Relaxed point defects in CaAs2O6 (P-31m)

Each is one defect in a periodic cell, named by the atoms that it adds and removes. Nearby atoms may have rearranged, and its site needn't be the most stable one. Unless it was free, the lattice is the bulk crystal's, which may come from another functional.

O in place of one As atom (As15Ca8O49, charge -4, atomic moments summing to 0.9 μB), loosely relaxed in r2SCAN:
72
Lattice="-4.8408 -8.3845 0 -9.6816 0 0 0 0 -10.1929" pbc="T T T"
Ca -7.286 -4.331 -10.109
Ca -4.803 -8.207 -10.029
Ca -2.527 -4.234 -10.045
Ca -4.866 -0.071 -10.047
O -4.994 -4.291 -9.63
O -12.874 -5.997 -8.985
O -5.991 -6.84 -8.902
O -10.545 -6.887 -8.656
O -10.301 -4.206 -8.655
O -10.574 -1.604 -8.674
O -7.803 -0.14 -8.708
O -8.234 -5.745 -8.647
O -8.137 -2.7 -8.615
O -5.686 -1.673 -8.562
O -3.098 -0.082 -8.646
O -5.605 -4.14 -8.46
O -3.315 -2.685 -8.501
As -12.259 -6.944 -7.705
As -7.109 -6.878 -7.636
As -9.707 -5.681 -7.631
As -9.679 -2.828 -7.623
As -7.214 -1.415 -7.598
As -2.415 -1.352 -7.627
As -4.758 -2.816 -7.33
O -11.215 -5.763 -6.657
O -13.494 -6.93 -6.559
O -8.824 -6.859 -6.617
O -9.129 -4.219 -6.575
O -11.171 -2.592 -6.579
O -8.768 -1.604 -6.599
O -6.598 -0.05 -6.638
O -1.76 -0.011 -6.644
O -6.375 -2.603 -6.489
O -3.888 -1.448 -6.518
O -6.495 -5.846 -6.45
O -4.238 -4.001 -6.266
Ca -9.726 -8.319 -5.16
Ca -4.806 -8.258 -5.232
Ca -12.086 -4.264 -5.181
Ca -7.223 -4.291 -5.185
O -10.59 -6.809 -3.557
O -5.767 -6.821 -3.583
O -13.01 -5.815 -3.621
O -5.463 -4.192 -3.586
O -3.307 -2.599 -3.594
O -10.564 -1.563 -3.556
O -5.737 -1.571 -3.556
O -7.842 -0.03 -3.562
O -3.035 -0.003 -3.556
O -8.191 -5.781 -3.546
O -10.276 -4.193 -3.543
O -8.154 -2.648 -3.54
As -4.836 -5.597 -2.6
As -4.816 -2.806 -2.574
As -12.108 -7 -2.546
As -7.264 -6.999 -2.532
As -9.688 -5.592 -2.51
As -9.672 -2.789 -2.52
As -7.252 -1.421 -2.521
As -2.403 -1.403 -2.541
O -3.949 -6.826 -1.567
O -6.346 -5.758 -1.557
O -4.138 -4.213 -1.646
O -8.773 -6.817 -1.482
O -11.209 -5.768 -1.515
O -9.08 -4.2 -1.485
O -11.189 -2.628 -1.508
O -6.323 -2.64 -1.504
O -8.76 -1.578 -1.484
O -3.916 -1.599 -1.51
O -6.651 -0.006 -1.508
O -1.804 -0.004 -1.512

Ca in place of one O atom (As16Ca9O47, charge +2), loosely relaxed in r2SCAN:
72
Lattice="-4.8408 -8.3845 0 -9.6816 0 0 0 0 -10.1929" pbc="T T T"
Ca -7.282 -4.239 -10.189
Ca -12.198 -7.326 -10.001
O -5.658 -1.561 -8.856
O -8.225 -2.696 -8.755
O -8.133 -5.909 -8.698
O -5.39 -4.232 -8.724
O -3.3 -2.626 -8.664
O -10.604 -1.734 -8.656
O -2.807 -0.06 -8.682
O -5.603 -6.874 -8.579
O -10.257 -4.323 -8.623
O -12.901 -5.827 -8.473
O -10.622 -6.924 -8.438
As -7.352 -1.313 -7.846
As -4.875 -2.732 -7.736
As -7.176 -7.056 -7.593
As -9.551 -5.63 -7.59
As -4.851 -5.533 -7.578
As -9.632 -2.875 -7.625
As -2.374 -1.482 -7.569
As -12.016 -6.819 -7.129
O -6.384 -2.48 -6.769
O -8.802 -1.619 -6.651
O -8.704 -6.883 -6.592
O -6.363 -5.764 -6.606
O -8.935 -4.233 -6.629
O -4.318 -4.108 -6.603
O -11.165 -2.704 -6.571
O -3.925 -1.56 -6.647
O -1.767 -0.063 -6.564
O -3.936 -6.648 -6.378
O -11.014 -5.638 -6.385
O -11.62 -8.282 -6.338
Ca -7.179 -4.057 -5.126
Ca -9.642 -0.089 -5.086
Ca -4.85 -0.081 -5.091
Ca -2.52 -4.134 -5.045
O -7.927 -8.362 -3.623
O -5.789 -6.862 -3.558
O -10.607 -6.769 -3.592
O -3.377 -5.829 -3.563
O -8.216 -5.685 -3.581
O -5.433 -4.265 -3.572
O -8.248 -2.627 -3.558
O -3.379 -2.617 -3.597
O -5.8 -1.682 -3.603
O -0.964 -1.549 -3.56
O -7.841 -0.056 -3.582
O -10.404 -4.154 -3.5
As -12.104 -7.032 -2.65
As -7.34 -6.94 -2.608
As -2.506 -1.38 -2.61
As -4.879 -5.657 -2.521
As -9.732 -5.54 -2.539
As -4.88 -2.874 -2.546
As -9.733 -2.759 -2.516
As -7.269 -1.464 -2.546
O -6.574 -0.049 -1.564
O -6.911 -8.36 -1.521
O -13.649 -6.935 -1.506
O -8.831 -6.75 -1.542
O -11.277 -5.835 -1.464
O -6.38 -5.816 -1.505
O -4.238 -4.261 -1.513
O -9.188 -4.161 -1.462
O -6.392 -2.693 -1.53
O -1.527 -2.469 -1.464
O -3.977 -1.656 -1.548
O -8.775 -1.541 -1.497
Ca -0.506 -0.238 -0.056
Ca -2.358 -3.998 0
Ca -4.431 -0.093 -0.023

Ca in place of one O atom (As16Ca9O47, charge +4), loosely relaxed in r2SCAN:
72
Lattice="-4.8408 -8.3845 0 -9.6816 0 0 0 0 -10.1929" pbc="T T T"
Ca -12.464 -8.297 -9.996
O -12.961 -6.014 -8.709
O -8.088 -5.844 -8.721
O -10.198 -4.194 -8.696
O -5.361 -4.199 -8.698
O -3.248 -2.556 -8.709
O -8.126 -2.366 -8.713
O -2.838 -0.01 -8.663
O -10.616 -6.853 -8.61
O -5.657 -6.851 -8.589
O -10.506 -1.555 -8.58
O -5.766 -1.538 -8.608
As -9.53 -5.571 -7.694
As -4.697 -2.822 -7.69
As -7.188 -7.003 -7.571
As -4.826 -5.587 -7.618
As -9.662 -2.806 -7.61
As -2.349 -1.398 -7.56
As -11.992 -6.741 -7.398
As -7.151 -1.647 -7.41
O -6.791 -0.004 -6.779
O -8.901 -4.175 -6.71
O -4.073 -4.22 -6.706
O -8.727 -6.809 -6.631
O -6.3 -5.747 -6.586
O -11.138 -2.651 -6.574
O -3.886 -1.591 -6.62
O -13.529 -6.734 -6.508
O -11.016 -5.657 -6.509
O -6.181 -2.732 -6.511
O -8.686 -1.656 -6.508
O -1.788 -0.005 -6.533
Ca -4.88 -0.004 -5.07
Ca -7.279 -4.196 -4.99
Ca -2.447 -4.188 -4.989
Ca -0.009 0 -5.002
O -7.969 -8.379 -3.645
O -10.64 -6.691 -3.639
O -8.238 -5.699 -3.582
O -3.391 -2.673 -3.582
O -5.8 -1.689 -3.635
O -7.8 -0.002 -3.605
O -5.829 -6.879 -3.508
O -3.44 -5.827 -3.543
O -5.505 -4.291 -3.52
O -10.359 -4.086 -3.509
O -8.278 -2.562 -3.535
O -0.984 -1.497 -3.504
As -12.097 -6.967 -2.612
As -7.403 -6.96 -2.605
As -7.255 -1.42 -2.6
As -2.561 -1.41 -2.606
As -4.907 -5.677 -2.466
As -9.756 -5.487 -2.541
As -4.911 -2.892 -2.544
As -9.746 -2.7 -2.462
O -11.332 -8.383 -1.604
O -7.084 -8.377 -1.504
O -13.598 -6.944 -1.451
O -8.871 -6.699 -1.546
O -11.27 -5.758 -1.524
O -4.312 -4.27 -1.466
O -9.167 -4.111 -1.456
O -6.422 -2.633 -1.525
O -4.029 -1.678 -1.547
O -6.398 -5.897 -1.438
O -1.552 -2.462 -1.427
O -8.745 -1.436 -1.444
Ca -2.417 -4.158 -0.053
Ca -4.436 -0.001 -0.078
Ca -0.75 -0.038 -0.084
Ca -7.265 -4.213 -0.049

Ca in place of one O atom (As16Ca9O47, charge -2), loosely relaxed in r2SCAN:
72
Lattice="-4.8408 -8.3845 0 -9.6816 0 0 0 0 -10.1929" pbc="T T T"
Ca -7.214 -4.259 -10.157
Ca -2.381 -4.038 -10.103
Ca -4.484 -0.047 -10.105
O -7.442 -8.219 -8.781
O -10.42 -6.958 -8.764
O -10.196 -4.404 -8.764
O -10.278 -1.805 -8.826
O -5.704 -1.523 -8.801
O -5.513 -6.666 -8.679
O -8.063 -5.82 -8.734
O -5.362 -4.049 -8.73
O -3.34 -2.447 -8.708
O -3.221 -5.376 -8.562
O -8.081 -3.034 -8.56
As -12.04 -7.033 -7.77
As -7.295 -1.475 -7.848
As -9.581 -5.753 -7.734
As -4.842 -2.651 -7.687
As -7.101 -6.896 -7.601
As -4.727 -5.362 -7.614
As -9.66 -3.045 -7.641
Ca -9.455 -0.045 -7.586
As -2.355 -1.503 -7.449
O -6.37 -5.427 -6.781
O -11.235 -3.16 -6.761
O -8.671 -6.927 -6.691
O -11.059 -5.967 -6.681
O -6.373 -2.529 -6.709
O -9.049 -4.437 -6.622
O -4.273 -3.963 -6.568
O -4.071 -1.46 -6.603
O -3.963 -6.488 -6.425
O -8.99 -1.889 -6.422
O -6.886 -0.012 -6.449
O -6.351 -7.858 -6.332
Ca -9.868 -8.305 -5.207
Ca -12.139 -4.5 -5.222
Ca -7.3 -4.027 -5.211
Ca -14.386 -8.299 -4.875
O -7.962 -8.383 -3.669
O -8.23 -5.716 -3.618
O -5.502 -4.242 -3.557
O -10.343 -4.15 -3.571
O -3.367 -2.689 -3.638
O -5.791 -1.603 -3.564
O -0.943 -1.536 -3.606
O -12.663 -8.375 -3.453
O -10.662 -6.756 -3.533
O -5.801 -6.823 -3.546
O -3.391 -5.835 -3.488
O -8.201 -2.566 -3.536
As -2.508 -1.418 -2.675
As -7.367 -6.969 -2.637
As -4.88 -2.844 -2.578
As -4.892 -5.621 -2.488
As -9.739 -5.534 -2.544
As -9.713 -2.757 -2.55
As -7.252 -1.396 -2.46
As -12.111 -6.985 -2.409
O -8.832 -6.778 -1.566
O -1.546 -2.541 -1.554
O -3.966 -1.621 -1.59
O -2.012 -0.006 -1.609
O -6.414 -5.83 -1.509
O -11.233 -5.712 -1.465
O -9.116 -4.155 -1.523
O -4.281 -4.213 -1.502
O -6.373 -2.651 -1.502
O -8.806 -1.544 -1.484
O -3.988 -6.85 -1.429
O -6.621 -0.003 -1.415
Ca -0.408 -0.068 -0.153

Ca in place of one O atom (As16Ca9O47, charge +3, atomic moments summing to 0.7 μB), loosely relaxed in r2SCAN:
72
Lattice="-4.8408 -8.3845 0 -9.6816 0 0 0 0 -10.1929" pbc="T T T"
Ca -12.193 -7.277 -10.078
O -8.118 -5.886 -8.701
O -5.396 -4.21 -8.689
O -8.19 -2.645 -8.72
O -3.319 -2.595 -8.668
O -5.719 -1.533 -8.724
O -2.825 -0.052 -8.68
O -5.606 -6.866 -8.598
O -10.25 -4.297 -8.629
O -10.594 -1.71 -8.648
O -10.626 -6.894 -8.486
O -12.908 -5.818 -8.51
As -4.827 -2.771 -7.672
As -7.279 -1.446 -7.668
As -7.174 -7.048 -7.606
As -9.535 -5.614 -7.607
As -4.852 -5.551 -7.583
As -9.654 -2.862 -7.62
As -2.374 -1.458 -7.566
As -12.013 -6.784 -7.202
O -8.705 -6.872 -6.61
O -6.345 -5.778 -6.599
O -8.941 -4.212 -6.634
O -4.253 -4.155 -6.603
O -11.159 -2.688 -6.572
O -6.334 -2.573 -6.649
O -8.784 -1.601 -6.625
O -3.912 -1.576 -6.614
O -1.771 -0.052 -6.568
O -11.601 -8.345 -6.522
O -3.912 -6.703 -6.423
O -11.004 -5.672 -6.39
Ca -7.219 -4.152 -5.061
Ca -4.852 -0.062 -5.074
Ca -2.484 -4.132 -5.02
Ca -9.696 -0.054 -5.05
O -7.94 -8.368 -3.618
O -5.822 -6.851 -3.56
O -10.619 -6.747 -3.613
O -3.404 -5.831 -3.592
O -8.236 -5.698 -3.569
O -5.447 -4.262 -3.565
O -8.24 -2.63 -3.56
O -3.374 -2.629 -3.583
O -5.784 -1.677 -3.603
O -0.966 -1.548 -3.557
O -7.823 -0.06 -3.631
O -10.394 -4.144 -3.496
As -12.119 -7.028 -2.692
As -7.363 -6.947 -2.593
As -7.259 -1.461 -2.564
As -2.508 -1.383 -2.607
As -4.896 -5.658 -2.526
As -9.745 -5.532 -2.528
As -4.881 -2.877 -2.543
As -9.722 -2.75 -2.513
O -6.572 -0.036 -1.596
O -6.937 -8.358 -1.511
O -13.665 -6.952 -1.542
O -8.859 -6.752 -1.531
O -11.305 -5.817 -1.49
O -6.393 -5.823 -1.499
O -4.251 -4.274 -1.51
O -9.191 -4.156 -1.453
O -6.386 -2.675 -1.523
O -1.509 -2.449 -1.455
O -3.968 -1.678 -1.533
O -8.761 -1.527 -1.508
Ca -0.51 -0.238 -0.091
Ca -7.274 -4.23 -0.017
Ca -2.375 -3.967 -0.03
Ca -4.449 -0.11 -0.032

Ca in place of one O atom (As16Ca9O47, charge +1, atomic moments summing to 0.8 μB), loosely relaxed in r2SCAN:
72
Lattice="-4.8408 -8.3845 0 -9.6816 0 0 0 0 -10.1929" pbc="T T T"
Ca -7.281 -4.176 -10.172
Ca -2.443 -3.935 -10.16
Ca -4.46 -0.158 -10.164
Ca -12.151 -7.13 -9.912
O -10.273 -6.911 -8.82
O -7.592 -8.374 -8.708
O -7.99 -5.773 -8.666
O -3.347 -5.5 -8.707
O -10.263 -4.301 -8.686
O -5.492 -4.096 -8.659
O -3.38 -2.467 -8.709
O -5.552 -6.833 -8.608
O -8.219 -2.683 -8.631
O -10.591 -1.707 -8.634
O -5.773 -1.474 -8.648
As -9.583 -5.722 -7.736
As -4.764 -5.459 -7.661
As -4.87 -2.699 -7.656
As -7.108 -6.977 -7.615
As -9.712 -2.935 -7.603
As -2.384 -1.408 -7.576
As -7.354 -1.453 -7.53
As -12.136 -7.147 -7.242
O -8.649 -6.88 -6.655
O -11.039 -5.915 -6.579
O -6.275 -5.73 -6.613
O -9.082 -4.317 -6.623
O -4.238 -4.055 -6.624
O -1.579 -2.726 -6.611
O -6.355 -2.605 -6.589
O -3.929 -1.484 -6.626
O -1.72 -0.031 -6.579
O -8.877 -1.738 -6.505
O -3.915 -6.565 -6.395
O -6.855 -0.09 -6.149
Ca -9.665 -8.358 -5.097
Ca -12.129 -4.314 -5.131
Ca -7.284 -4.203 -5.119
Ca -9.642 -0.001 -5.076
O -5.814 -6.852 -3.551
O -10.651 -6.767 -3.588
O -8.243 -5.757 -3.585
O -3.416 -5.839 -3.562
O -5.484 -4.256 -3.574
O -3.347 -2.68 -3.632
O -5.769 -1.622 -3.578
O -0.92 -1.561 -3.584
O -3.066 -0.016 -3.631
O -10.352 -4.173 -3.535
O -8.193 -2.639 -3.542
O -7.876 -0.053 -3.535
As -12.14 -7.02 -2.616
As -7.354 -6.983 -2.584
As -4.866 -2.867 -2.584
As -2.471 -1.428 -2.646
As -9.744 -5.564 -2.525
As -4.912 -5.644 -2.513
As -9.696 -2.779 -2.533
As -7.252 -1.444 -2.522
O -3.934 -1.682 -1.573
O -13.668 -6.914 -1.49
O -8.856 -6.81 -1.544
O -11.298 -5.779 -1.494
O -6.415 -5.82 -1.496
O -4.266 -4.255 -1.525
O -9.151 -4.189 -1.485
O -6.352 -2.654 -1.512
O -1.504 -2.519 -1.507
O -8.767 -1.571 -1.479
O -6.615 -0.014 -1.51
O -2.026 -0.014 -1.542
Ca -0.48 -0.19 -0.038

Ca in place of one O atom (As16Ca9O47, charge -1, atomic moments summing to 0.9 μB), loosely relaxed in r2SCAN:
72
Lattice="-4.8408 -8.3845 0 -9.6816 0 0 0 0 -10.1929" pbc="T T T"
Ca -7.235 -4.234 -10.166
Ca -4.618 -0.018 -10.183
Ca -12.064 -4.132 -10.149
O -7.616 -8.281 -8.756
O -10.427 -6.86 -8.783
O -5.652 -1.556 -8.798
O -5.604 -6.73 -8.664
O -8.079 -5.793 -8.704
O -10.236 -4.309 -8.691
O -5.431 -4.105 -8.671
O -3.325 -2.553 -8.745
O -10.345 -1.694 -8.749
O -3.299 -5.422 -8.583
O -8.115 -2.979 -8.559
As -11.999 -7.004 -7.793
As -7.212 -1.427 -7.818
As -9.598 -5.684 -7.701
As -4.814 -2.705 -7.69
As -7.167 -6.932 -7.614
As -4.767 -5.415 -7.579
As -9.627 -2.971 -7.588
As -2.377 -1.467 -7.615
Ca -9.357 -0.005 -7.596
O -8.709 -6.899 -6.669
O -11.105 -5.881 -6.696
O -6.387 -5.573 -6.688
O -11.216 -2.902 -6.68
O -6.326 -2.526 -6.694
O -9.079 -4.377 -6.569
O -4.275 -4.009 -6.556
O -3.97 -1.488 -6.649
O -11.567 -8.379 -6.511
O -6.463 -8.142 -6.476
O -4.011 -6.542 -6.403
O -8.916 -1.825 -6.395
Ca -9.789 -8.363 -5.173
Ca -12.122 -4.403 -5.185
Ca -7.274 -4.03 -5.178
Ca -14.451 -8.355 -4.864
O -3.084 0 -3.656
O -10.64 -6.772 -3.561
O -5.793 -6.819 -3.558
O -8.212 -5.718 -3.616
O -10.336 -4.156 -3.566
O -5.489 -4.236 -3.563
O -3.361 -2.674 -3.627
O -5.79 -1.612 -3.574
O -0.943 -1.556 -3.577
O -3.375 -5.819 -3.516
O -8.206 -2.582 -3.531
O -7.833 -0.001 -3.488
As -7.346 -6.967 -2.625
As -9.726 -5.548 -2.561
As -4.875 -2.839 -2.572
As -2.498 -1.419 -2.641
As -12.103 -6.989 -2.465
As -4.877 -5.613 -2.508
As -9.713 -2.773 -2.53
As -7.256 -1.405 -2.483
O -8.818 -6.779 -1.569
O -3.97 -1.61 -1.582
O -1.993 -0.003 -1.586
O -3.965 -6.84 -1.46
O -6.392 -5.827 -1.508
O -11.219 -5.742 -1.492
O -9.12 -4.172 -1.513
O -4.273 -4.211 -1.508
O -6.369 -2.645 -1.505
O -1.544 -2.554 -1.525
O -8.795 -1.556 -1.478
O -6.631 -0.005 -1.448
Ca -0.324 -0.025 -0.21

Ca in place of one As atom (As15Ca9O48, charge -3), loosely relaxed in r2SCAN:
72
Lattice="-4.8408 -8.3845 0 -9.6816 0 0 0 0 -10.1929" pbc="T T T"
Ca -4.846 -8.326 -10.104
Ca -7.206 -4.219 -10.103
Ca -2.471 -4.231 -10.103
Ca -4.842 -0.001 -10.139
O -6.024 -6.961 -8.854
O -12.751 -5.931 -8.853
O -5.434 -3.886 -8.855
O -10.5 -6.872 -8.652
O -8.21 -5.743 -8.667
O -10.283 -4.185 -8.678
O -8.177 -2.621 -8.678
O -3.287 -2.6 -8.664
O -10.585 -1.579 -8.676
O -5.742 -1.465 -8.651
O -7.867 -0.048 -8.665
O -3.126 -0.052 -8.649
As -12.079 -7.003 -7.645
As -7.289 -7.003 -7.646
As -9.683 -5.613 -7.647
Ca -4.844 -5.593 -7.643
As -9.682 -2.796 -7.646
As -4.84 -2.769 -7.647
As -7.241 -1.388 -7.646
As -2.44 -1.388 -7.644
O -8.87 -6.876 -6.643
O -11.156 -5.742 -6.628
O -9.08 -4.188 -6.615
O -11.185 -2.621 -6.612
O -6.393 -2.6 -6.627
O -8.777 -1.582 -6.613
O -3.939 -1.465 -6.639
O -6.558 -0.051 -6.641
O -1.816 -0.046 -6.626
O -13.343 -6.961 -6.435
O -6.622 -5.928 -6.438
O -4.247 -3.886 -6.437
Ca -4.835 -8.329 -5.187
Ca -7.213 -4.227 -5.187
Ca -2.476 -4.218 -5.188
Ca -4.841 -0.002 -5.152
O -10.592 -6.81 -3.575
O -5.748 -6.814 -3.569
O -8.174 -5.769 -3.576
O -3.329 -5.765 -3.569
O -10.289 -4.193 -3.577
O -5.446 -4.195 -3.569
O -8.17 -2.625 -3.576
O -3.329 -2.617 -3.575
O -10.588 -1.574 -3.577
O -5.752 -1.578 -3.576
O -7.863 -0.005 -3.575
O -3.021 -0.003 -3.576
As -12.102 -6.989 -2.549
As -7.262 -6.99 -2.55
As -9.682 -5.585 -2.549
As -4.842 -5.592 -2.55
As -9.682 -2.797 -2.549
As -4.841 -2.796 -2.549
As -7.268 -1.403 -2.549
As -2.415 -1.403 -2.549
O -8.772 -6.81 -1.523
O -3.935 -6.813 -1.53
O -11.19 -5.769 -1.524
O -6.353 -5.766 -1.53
O -9.075 -4.193 -1.521
O -4.236 -4.195 -1.53
O -11.195 -2.625 -1.521
O -6.354 -2.617 -1.523
O -8.777 -1.573 -1.521
O -3.931 -1.578 -1.523
O -6.662 -0.002 -1.523
O -1.82 -0.004 -1.523

Ca in place of one As atom (As15Ca9O48, charge -2, atomic moments summing to 0.9 μB), loosely relaxed in r2SCAN:
72
Lattice="-4.8408 -8.3845 0 -9.6816 0 0 0 0 -10.1929" pbc="T T T"
Ca -9.686 -8.367 -10.18
Ca -14.505 -8.361 -10.136
Ca -7.241 -4.211 -10.138
Ca -2.458 -4.222 -10.135
O -5.421 -3.908 -8.904
O -6.02 -7 -8.815
O -12.721 -5.908 -8.803
O -8.205 -5.755 -8.65
O -10.283 -4.193 -8.672
O -8.186 -2.613 -8.688
O -3.289 -2.57 -8.708
O -10.579 -1.579 -8.676
O -5.76 -1.452 -8.688
O -10.509 -6.88 -8.63
O -7.883 -0.03 -8.634
O -3.122 -0.039 -8.641
As -4.859 -2.75 -7.74
As -2.416 -1.402 -7.654
As -12.076 -7.014 -7.589
As -7.31 -7.006 -7.609
As -9.687 -5.603 -7.634
Ca -4.858 -5.59 -7.645
As -9.675 -2.8 -7.645
As -7.253 -1.391 -7.65
O -6.38 -2.624 -6.674
O -3.954 -1.479 -6.674
O -8.871 -6.879 -6.623
O -11.145 -5.753 -6.594
O -9.082 -4.189 -6.61
O -11.191 -2.626 -6.62
O -8.772 -1.596 -6.606
O -6.56 -0.067 -6.622
O -1.833 -0.052 -6.612
O -4.199 -3.847 -6.511
O -13.356 -6.938 -6.41
O -6.623 -5.908 -6.432
Ca -4.834 -8.351 -5.156
Ca -7.239 -4.192 -5.154
Ca -2.45 -4.222 -5.153
Ca -4.842 -0.011 -5.113
O -7.857 -8.382 -3.575
O -10.589 -6.815 -3.571
O -5.741 -6.814 -3.568
O -13.005 -5.767 -3.565
O -8.171 -5.768 -3.575
O -10.29 -4.196 -3.577
O -5.438 -4.197 -3.582
O -8.179 -2.621 -3.578
O -3.332 -2.608 -3.584
O -5.76 -1.584 -3.583
O -0.911 -1.578 -3.577
O -7.862 -0.005 -3.571
As -4.843 -2.797 -2.555
As -12.101 -6.991 -2.545
As -7.254 -6.986 -2.549
As -9.679 -5.588 -2.55
As -4.837 -5.59 -2.55
As -9.689 -2.798 -2.549
As -7.271 -1.406 -2.549
As -2.418 -1.399 -2.548
O -8.763 -6.804 -1.52
O -3.93 -6.808 -1.52
O -11.183 -5.778 -1.516
O -6.347 -5.763 -1.526
O -9.084 -4.192 -1.521
O -4.232 -4.191 -1.536
O -6.356 -2.621 -1.529
O -1.517 -2.622 -1.52
O -8.778 -1.58 -1.519
O -3.936 -1.574 -1.529
O -6.667 -0.007 -1.518
O -1.82 -0.003 -1.518

As in place of one O atom (As17Ca8O47, charge +1), loosely relaxed in r2SCAN:
72
Lattice="-4.8408 -8.3845 0 -9.6816 0 0 0 0 -10.1929" pbc="T T T"
Ca -9.419 -8.382 -10.166
Ca -7.222 -4.293 -10.176
Ca -2.377 -4.088 -10.174
As -12.723 -8.38 -9.563
O -10.405 -6.777 -8.708
O -5.563 -1.605 -8.71
O -2.783 -0.002 -8.687
O -5.635 -6.752 -8.643
O -8.033 -5.791 -8.625
O -3.211 -5.528 -8.605
O -10.199 -4.233 -8.632
O -5.363 -4.154 -8.633
O -8.055 -2.85 -8.61
O -3.196 -2.596 -8.623
O -10.482 -1.639 -8.644
As -11.983 -6.893 -7.746
As -7.143 -1.486 -7.749
As -7.124 -6.975 -7.572
As -9.55 -5.614 -7.617
As -4.738 -5.527 -7.622
As -9.578 -2.857 -7.622
As -4.713 -2.77 -7.618
As -2.286 -1.413 -7.57
O -11.499 -8.383 -6.76
O -13.513 -6.801 -6.68
O -8.675 -1.577 -6.684
O -8.656 -6.857 -6.593
O -11.064 -5.83 -6.597
O -6.238 -5.757 -6.563
O -11.078 -2.631 -6.561
O -6.227 -2.552 -6.601
O -3.817 -1.529 -6.592
O -1.671 -0.002 -6.587
O -9.021 -4.234 -6.546
O -4.189 -4.149 -6.544
Ca -14.39 -8.383 -5.105
Ca -9.817 -8.382 -5.15
Ca -12.073 -4.246 -5.119
Ca -7.226 -4.139 -5.12
O -7.978 -8.381 -3.738
O -5.827 -6.8 -3.643
O -8.293 -5.731 -3.644
O -5.538 -4.19 -3.55
O -3.45 -2.647 -3.642
O -0.985 -1.577 -3.642
O -10.698 -6.84 -3.461
O -3.412 -5.79 -3.546
O -10.385 -4.19 -3.548
O -8.255 -2.595 -3.549
O -5.858 -1.545 -3.467
O -12.699 -8.383 -3.348
As -7.383 -6.973 -2.706
As -2.542 -1.403 -2.706
As -9.763 -5.563 -2.524
As -4.944 -5.598 -2.546
As -9.787 -2.781 -2.546
As -4.92 -2.816 -2.525
As -12.205 -6.911 -2.429
As -7.365 -1.475 -2.435
O -6.895 -8.38 -1.685
O -8.837 -6.787 -1.574
O -6.457 -5.835 -1.566
O -1.616 -2.539 -1.563
O -3.998 -1.589 -1.577
O -4.062 -6.801 -1.473
O -9.173 -4.174 -1.502
O -4.329 -4.205 -1.503
O -8.901 -1.581 -1.475
O -11.274 -5.73 -1.446
O -6.432 -2.651 -1.448
O -11.639 -8.38 -1.062
Ca -0.737 -0.007 -0.04

As in place of one O atom (As17Ca8O47, charge +3), loosely relaxed in r2SCAN:
72
Lattice="-4.8408 -8.3845 0 -9.6816 0 0 0 0 -10.1929" pbc="T T T"
Ca -2.431 -4.174 -10.176
Ca -9.391 -8.336 -10.146
As -7.851 -0.102 -9.745
O -8.056 -2.571 -8.791
O -12.869 -5.976 -8.658
O -8.047 -5.839 -8.669
O -10.16 -4.206 -8.674
O -5.281 -4.244 -8.702
O -10.493 -1.592 -8.656
O -5.529 -1.597 -8.7
O -5.636 -6.848 -8.59
O -3.164 -2.638 -8.631
O -2.827 -0.025 -8.639
O -10.499 -6.817 -8.536
As -9.552 -2.777 -7.679
As -4.69 -2.823 -7.662
As -7.071 -1.413 -7.704
As -7.153 -7.014 -7.551
As -9.499 -5.551 -7.634
As -4.772 -5.612 -7.613
As -2.289 -1.431 -7.561
As -11.91 -6.793 -7.372
O -8.88 -4.144 -6.679
O -8.629 -1.511 -6.73
O -11.458 -8.337 -6.626
O -8.66 -6.786 -6.565
O -6.243 -5.773 -6.573
O -4.123 -4.227 -6.636
O -11.01 -2.616 -6.576
O -6.221 -2.597 -6.646
O -3.801 -1.625 -6.575
O -13.492 -6.782 -6.526
O -10.998 -5.647 -6.457
O -1.722 -0.019 -6.544
Ca -7.22 -4.189 -5.118
Ca -2.439 -4.076 -5.075
Ca -9.626 -0.047 -5.056
Ca -4.866 -0.034 -5.108
O -7.964 -8.37 -3.704
O -8.345 -2.616 -3.653
O -5.845 -6.797 -3.631
O -3.444 -5.767 -3.614
O -8.302 -5.721 -3.645
O -5.539 -4.188 -3.561
O -3.472 -2.612 -3.62
O -5.877 -1.592 -3.555
O -1.035 -1.584 -3.605
O -10.694 -6.837 -3.507
O -10.428 -4.188 -3.541
O -7.837 -0.002 -3.342
As -7.396 -6.953 -2.688
As -2.578 -1.384 -2.654
As -4.968 -5.591 -2.554
As -7.402 -1.574 -2.608
As -12.218 -6.843 -2.545
As -9.766 -5.559 -2.547
As -9.854 -2.793 -2.529
As -4.928 -2.816 -2.534
O -6.946 -8.359 -1.643
O -8.857 -6.763 -1.577
O -6.46 -5.824 -1.553
O -4.058 -1.567 -1.572
O -4.035 -6.799 -1.515
O -11.291 -5.746 -1.489
O -9.192 -4.163 -1.514
O -4.342 -4.203 -1.51
O -6.479 -2.635 -1.517
O -1.648 -2.53 -1.51
O -8.874 -1.574 -1.533
O -11.547 -8.363 -0.819
Ca -5.61 -8.381 -0.051
Ca -7.255 -4.265 -0.011
